Relaxed point defects in Hf2CuFe3 (P63/mmc)

Each is one defect in a periodic cell, named by the atoms that it adds and removes. Nearby atoms may have rearranged, and its site needn't be the most stable one. Unless it was free, the lattice is the bulk crystal's, which may come from another functional.

One Hf vacancy (Cu8Fe24Hf15, net moment 0.2 μB), relaxed in r2SCAN:
47
Lattice="-4.9445 0 8.1443 -4.9445 0 -8.1443 4.9445 -8.5641 0" pbc="T T T"
Fe -1.277 -7.865 -6.082
Fe -2.505 -5.74 -6.091
Fe -3.745 -3.546 -6.117
Fe -4.944 -1.469 -6.108
Hf 0 -5.72 -4.822
Hf -2.484 -1.418 -4.584
Cu -2.461 -4.263 -4.082
Cu -4.944 -0.011 -4.055
Hf -2.448 -7.11 -3.52
Hf -4.944 -2.868 -3.505
Fe -3.728 -5.009 -2.099
Fe -1.213 -5.018 -2.05
Fe 1.213 -5.018 -2.05
Fe 0 -7.098 -2.037
Fe -2.482 -2.822 -2.024
Fe -6.213 -0.729 -2.013
Fe -3.676 -0.729 -2.013
Fe -1.269 -0.721 -2.03
Hf 0 -2.858 -0.518
Hf -2.738 -6.985 -0.435
Hf 2.738 -6.985 -0.435
Hf -4.944 -3.164 -0.43
Cu 0 -8.555 0
Cu -2.422 -4.263 0.002
Cu 2.422 -4.263 0.002
Cu 0 -0.051 0.01
Hf 0 -5.787 0.477
Hf -7.355 -1.388 0.499
Hf -2.534 -1.388 0.499
Fe -1.269 -7.832 2.041
Fe 1.269 -7.832 2.041
Fe -6.171 -3.526 2.047
Fe -3.718 -3.526 2.047
Fe -1.2 -3.546 2.027
Fe -4.944 -1.466 2.032
Fe -3.667 -7.865 2.062
Fe -2.44 -5.74 2.054
Hf 0 -5.711 3.525
Hf -2.46 -1.418 3.56
Cu -2.483 -4.263 4.062
Cu -4.944 -0.027 4.061
Hf -2.496 -7.11 4.624
Hf -4.944 -2.896 4.588
Fe 0 -7.114 6.041
Fe -1.216 -5.009 6.046
Fe -2.463 -2.822 6.12
Fe -3.676 -0.721 6.115

One Fe vacancy (Cu8Fe23Hf16, net moment 1.2 μB), relaxed in r2SCAN:
47
Lattice="-4.9445 0 8.1443 -4.9445 0 -8.1443 4.9445 -8.5641 0" pbc="T T T"
Fe -1.254 -7.827 -6.108
Fe -2.472 -5.732 -6.108
Fe -3.743 -3.549 -6.108
Fe -4.94 -1.449 -6.108
Hf 0.004 -5.712 -4.578
Hf -2.472 -1.392 -4.597
Cu 0.002 -8.563 -4.073
Cu -2.472 -4.283 -4.074
Hf -2.472 -7.142 -3.579
Hf -4.929 -2.861 -3.554
Fe 0 -7.116 -2.036
Fe -3.731 -5.019 -2.029
Fe -1.214 -5.019 -2.029
Fe 1.214 -5.019 -2.043
Fe -2.472 -2.832 -2.029
Fe -6.206 -0.739 -2.043
Fe -3.683 -0.739 -2.029
Fe -1.261 -0.739 -2.029
Hf -2.472 -7.158 -0.589
Hf 2.472 -7.142 -0.493
Hf -4.96 -2.861 -0.518
Hf 0.016 -2.861 -0.518
Cu -4.943 -8.563 0.001
Cu -0.002 -8.563 0.001
Cu -2.472 -4.303 0.021
Cu 2.472 -4.283 0.001
Hf -4.941 -5.712 0.506
Hf -0.004 -5.712 0.506
Hf -7.417 -1.392 0.524
Hf -2.472 -1.444 0.522
Fe -3.666 -7.77 2.036
Fe -1.279 -7.77 2.036
Fe 1.254 -7.827 2.036
Fe -3.742 -3.569 2.036
Fe -1.202 -3.569 2.036
Fe -6.146 -3.549 2.036
Fe -4.949 -1.449 2.036
Hf -0.004 -5.712 3.566
Hf -2.472 -1.444 3.551
Cu -0.002 -8.563 4.072
Cu -2.472 -4.303 4.051
Hf -4.96 -2.861 4.591
Hf -2.472 -7.158 4.661
Fe 0 -7.116 6.108
Fe -1.214 -5.019 6.101
Fe -2.472 -2.832 6.101
Fe -3.683 -0.739 6.101

One Cu vacancy (Cu7Fe24Hf16), relaxed in r2SCAN:
47
Lattice="-4.9445 0 8.1443 -4.9445 0 -8.1443 4.9445 -8.5641 0" pbc="T T T"
Fe -1.251 -7.846 -6.161
Fe -4.944 -1.443 -6.164
Fe -2.473 -5.746 -6.109
Fe -3.74 -3.549 -6.112
Hf 0 -5.716 -4.597
Hf -2.474 -1.423 -4.59
Cu -2.472 -4.282 -4.072
Cu -4.944 0 -4.087
Hf -2.473 -7.141 -3.555
Hf -4.944 -2.851 -3.564
Fe 0 -7.11 -2.04
Fe -3.74 -5.015 -2.033
Fe -1.211 -5.012 -2.036
Fe 1.211 -5.012 -2.036
Fe -2.473 -2.818 -2.035
Fe -6.208 -0.728 -2.039
Fe -3.681 -0.728 -2.039
Fe -1.25 -0.718 -1.983
Hf -2.458 -7.13 -0.525
Hf 2.458 -7.13 -0.525
Hf -4.944 -2.854 -0.531
Hf 0 -2.87 -0.523
Cu -2.472 -4.282 0
Cu 2.472 -4.282 0
Cu -4.944 0 0
Hf -4.944 -5.696 0.523
Hf 0 -5.71 0.531
Hf -7.403 -1.434 0.525
Hf -2.486 -1.434 0.525
Fe -3.693 -7.846 1.984
Fe -1.264 -7.836 2.039
Fe 1.264 -7.836 2.039
Fe -2.472 -5.746 2.035
Fe -6.155 -3.552 2.036
Fe -3.734 -3.552 2.036
Fe -1.205 -3.549 2.033
Fe -4.944 -1.454 2.04
Hf 0 -5.714 3.564
Hf -2.471 -1.423 3.554
Cu -2.472 -4.282 4.072
Cu -4.944 0 4.087
Hf -2.471 -7.141 4.59
Hf -4.944 -2.849 4.597
Fe -1.205 -5.015 6.112
Fe -2.472 -2.818 6.11
Fe 0 -7.12 6.162
Fe -3.694 -0.718 6.161
